Relaxed structures: Fm-3m YH2(111) on P4/nmm SnO(001)

6 cells of YH2(111) on 5 of SnO(001), with [10-1] along [100]; the film is strained by +3.4% and −0.5% in the plane and −0.3% along its normal. The learned potential PET-MAD placed the film on the substrate, for up to three pairs of terminations. DFT then relaxed up to 6 Å on each side of the interface, with the rest of the substrate held and the rest of the film rigid, and the same atoms of each slab alone.

The interface (48 H, 50 O, 50 Sn and 24 Y atoms), relaxed in r2SCAN+rVV10:
172
Lattice="3.7972 0 0 0 18.9861 0 0 0 48" pbc="T T F"
Sn 3.792 1.901 6.729
Sn 3.792 5.698 6.729
Sn 3.792 9.496 6.729
Sn 3.792 13.293 6.729
Sn 3.792 17.09 6.729
O 3.792 0.004 7.891
O 1.893 1.902 7.891
O 3.792 3.801 7.891
O 1.893 5.699 7.891
O 3.792 7.598 7.891
O 1.893 9.496 7.891
O 3.792 11.395 7.891
O 1.893 13.294 7.891
O 3.792 15.192 7.891
O 1.893 17.091 7.891
Sn 1.894 0.003 9.043
Sn 1.894 3.8 9.043
Sn 1.894 7.598 9.043
Sn 1.894 11.395 9.043
Sn 1.894 15.192 9.043
Sn 0 1.899 11.635
Sn 0 5.696 11.635
Sn 0 9.493 11.635
Sn 0 13.29 11.635
Sn 0 17.087 11.635
O 0 0 12.787
O 1.899 1.899 12.787
O 0 3.797 12.787
O 1.899 5.696 12.787
O 0 7.594 12.787
O 1.899 9.493 12.787
O 0 11.392 12.787
O 1.899 13.29 12.787
O 0 15.189 12.787
O 1.899 17.087 12.787
Sn 1.899 0 13.938
Sn 1.899 3.797 13.938
Sn 1.899 7.594 13.938
Sn 1.899 11.392 13.938
Sn 1.899 15.189 13.938
Sn 0 1.899 16.405
Sn 0 5.696 16.405
Sn 0 9.493 16.405
Sn 0 13.29 16.405
Sn 0 17.087 16.405
O 0 0 17.557
O 1.899 1.899 17.557
O 0 3.797 17.557
O 1.899 5.696 17.557
O 0 7.594 17.557
O 1.899 9.493 17.557
O 0 11.392 17.557
O 1.899 13.29 17.557
O 0 15.189 17.557
O 1.899 17.087 17.557
Sn 1.899 0 18.709
Sn 1.899 3.797 18.709
Sn 1.899 7.594 18.709
Sn 1.899 11.392 18.709
Sn 1.899 15.189 18.709
Sn 0 1.899 21.176
Sn 0 5.696 21.176
Sn 0 9.493 21.176
Sn 0 13.29 21.176
Sn 0 17.087 21.176
O 0 0 22.328
O 1.899 1.899 22.328
O 0 3.797 22.328
O 1.899 5.696 22.328
O 0 7.594 22.328
O 1.899 9.493 22.328
O 0 11.392 22.328
O 1.899 13.29 22.328
O 0 15.189 22.328
O 1.899 17.087 22.328
Sn 1.899 0 23.48
Sn 1.899 3.797 23.48
Sn 1.899 7.594 23.48
Sn 1.899 11.392 23.48
Sn 1.899 15.189 23.48
Sn 0.008 5.703 25.902
Sn 3.794 9.46 25.92
Sn 3.787 1.925 25.978
Sn 0.023 13.233 26.016
Sn 3.767 17.088 26.139
O 1.911 5.718 27.042
O 1.883 1.954 27.125
O 0.045 3.832 27.098
O 3.766 7.583 27.082
O 1.888 9.444 27.069
O 0.029 11.333 27.135
O 3.726 0.034 27.221
O 1.919 13.207 27.191
O 0.014 15.133 27.234
O 1.886 17.069 27.356
Sn 1.869 7.569 28.228
Sn 1.954 3.871 28.253
Sn 1.92 11.27 28.284
Sn 1.811 0.121 28.365
Sn 1.925 15.079 28.351
H 2.938 6.24 30.774
H 0.946 9.477 30.756
H 2.947 12.714 30.773
H 0.937 3.034 30.859
H 2.983 18.879 30.935
H 0.94 15.856 30.965
Y 1.055 0.929 31.45
Y 2.841 4.096 31.378
Y 1.038 7.319 31.362
Y 2.846 10.543 31.368
Y 1.035 13.712 31.449
Y 2.877 16.815 31.559
H 2.921 1.998 32.143
H 0.979 5.179 32.094
H 2.905 8.38 32.079
H 0.98 11.56 32.1
H 2.911 14.688 32.168
H 0.993 17.836 32.206
H 2.896 4.148 33.625
H 0.995 7.319 33.606
H 2.899 10.485 33.608
H 0.995 13.645 33.65
H 1.004 0.988 33.677
H 2.9 16.807 33.718
Y 2.901 2.021 34.393
Y 1 5.195 34.373
Y 2.893 8.357 34.367
Y 1.003 11.512 34.378
Y 2.894 14.671 34.416
Y 1.001 17.848 34.433
H 1.004 3.057 35.127
H 2.894 6.215 35.118
H 0.999 9.377 35.12
H 2.895 12.53 35.131
H 0.999 15.7 35.146
H 2.897 18.881 35.146
H 2.898 2.01 36.632
H 0.999 5.174 36.632
H 2.898 8.339 36.632
H 0.999 11.503 36.632
H 2.898 14.668 36.632
H 0.999 17.832 36.632
Y 0.999 3.043 37.367
Y 2.897 6.208 37.367
Y 0.999 9.372 37.367
Y 2.897 12.536 37.367
Y 0.999 15.701 37.367
Y 2.897 18.865 37.367
H 1 0.916 38.119
H 2.899 4.08 38.119
H 1 7.244 38.119
H 2.899 10.409 38.119
H 1 13.573 38.119
H 2.899 16.737 38.119
H 1.01 3.037 39.669
H 2.909 6.202 39.669
H 1.01 9.366 39.669
H 2.909 12.53 39.669
H 1.01 15.695 39.669
H 2.909 18.859 39.669
Y 1.012 0.905 40.311
Y 2.91 4.069 40.311
Y 1.012 7.234 40.311
Y 2.91 10.398 40.311
Y 1.012 13.562 40.311
Y 2.91 16.727 40.311
H 2.912 1.953 41.219
H 1.013 5.118 41.219
H 2.912 8.282 41.219
H 1.013 11.446 41.219
H 2.912 14.611 41.219
H 1.013 17.775 41.219

The strained slab of Fm-3m YH2(111) alone (48 H and 24 Y atoms), relaxed in r2SCAN+rVV10:
72
Lattice="3.7972 0 0 0 18.9861 0 0 0 24" pbc="T T F"
H 1 3.107 6.702
H 2.899 6.272 6.702
H 1 9.436 6.702
H 2.899 12.6 6.702
H 1 15.765 6.702
H 2.899 18.929 6.702
Y 1.001 0.986 7.622
Y 2.899 4.15 7.622
Y 1.001 7.314 7.622
Y 2.899 10.479 7.622
Y 1.001 13.643 7.622
Y 2.899 16.807 7.622
H 2.899 2.016 8.225
H 1.001 5.18 8.225
H 2.899 8.344 8.225
H 1.001 11.509 8.225
H 2.899 14.673 8.225
H 1.001 17.837 8.225
H 1.002 0.977 9.784
H 2.9 4.141 9.784
H 1.002 7.306 9.784
H 2.9 10.47 9.784
H 1.002 13.634 9.784
H 2.9 16.799 9.784
Y 2.901 2.009 10.509
Y 1.002 5.173 10.509
Y 2.901 8.338 10.509
Y 1.002 11.502 10.509
Y 2.901 14.667 10.509
Y 1.002 17.831 10.509
H 1.002 3.033 11.267
H 2.901 6.198 11.267
H 1.002 9.362 11.267
H 2.901 12.526 11.267
H 1.002 15.691 11.267
H 2.901 18.855 11.267
H 2.903 2.005 12.755
H 1.004 5.169 12.755
H 2.903 8.333 12.755
H 1.004 11.497 12.755
H 2.903 14.662 12.755
H 1.004 17.826 12.755
Y 1.004 3.038 13.489
Y 2.902 6.202 13.489
Y 1.004 9.367 13.489
Y 2.902 12.531 13.489
Y 1.004 15.695 13.489
Y 2.902 18.86 13.489
H 1.005 0.91 14.242
H 2.904 4.074 14.242
H 1.005 7.239 14.242
H 2.904 10.403 14.242
H 1.005 13.567 14.242
H 2.904 16.732 14.242
H 1.015 3.032 15.791
H 2.913 6.196 15.791
H 1.015 9.361 15.791
H 2.913 12.525 15.791
H 1.015 15.689 15.791
H 2.913 18.854 15.791
Y 1.017 0.899 16.434
Y 2.915 4.064 16.434
Y 1.017 7.228 16.434
Y 2.915 10.393 16.434
Y 1.017 13.557 16.434
Y 2.915 16.721 16.434
H 2.917 1.948 17.342
H 1.018 5.112 17.342
H 2.917 8.276 17.342
H 1.018 11.441 17.342
H 2.917 14.605 17.342
H 1.018 17.77 17.342
